Relaxed structures: Ca2NF

In Ca2NF, every F atom was replaced by H or Cl. Each began in the structure of Ca2NF, and the atoms and the lattice relaxed within its symmetry.

Ca2NF (P-3m1), unstable to distortion according to a learned potential, relaxed in PBE (VASP):
{"group": "P-3m1", "cell": {"a": 3.477, "c": 6.162}, "sites": [["Ca", "2d", "1/3", "2/3", 0.71], ["F", "1a", 0, 0, 0], ["N", "1b", 0, 0, 0.5]]}

Ca2NCl (P-3m1), relaxed in PBE (VASP):
{"group": "P-3m1", "cell": {"a": 3.621, "c": 6.899}, "sites": [["Ca", "2d", "1/3", "2/3", 0.6827], ["Cl", "1a", 0, 0, 0], ["N", "1b", 0, 0, 0.5]]}

Ca2NH (P-3m1), held on the lattice of Ca2NF, relaxed in PBE (VASP):
{"group": "P-3m1", "cell": {"a": 3.477, "c": 6.162}, "sites": [["Ca", "2d", "1/3", "2/3", 0.7089], ["H", "1a", 0, 0, 0], ["N", "1b", 0, 0, 0.5]]}
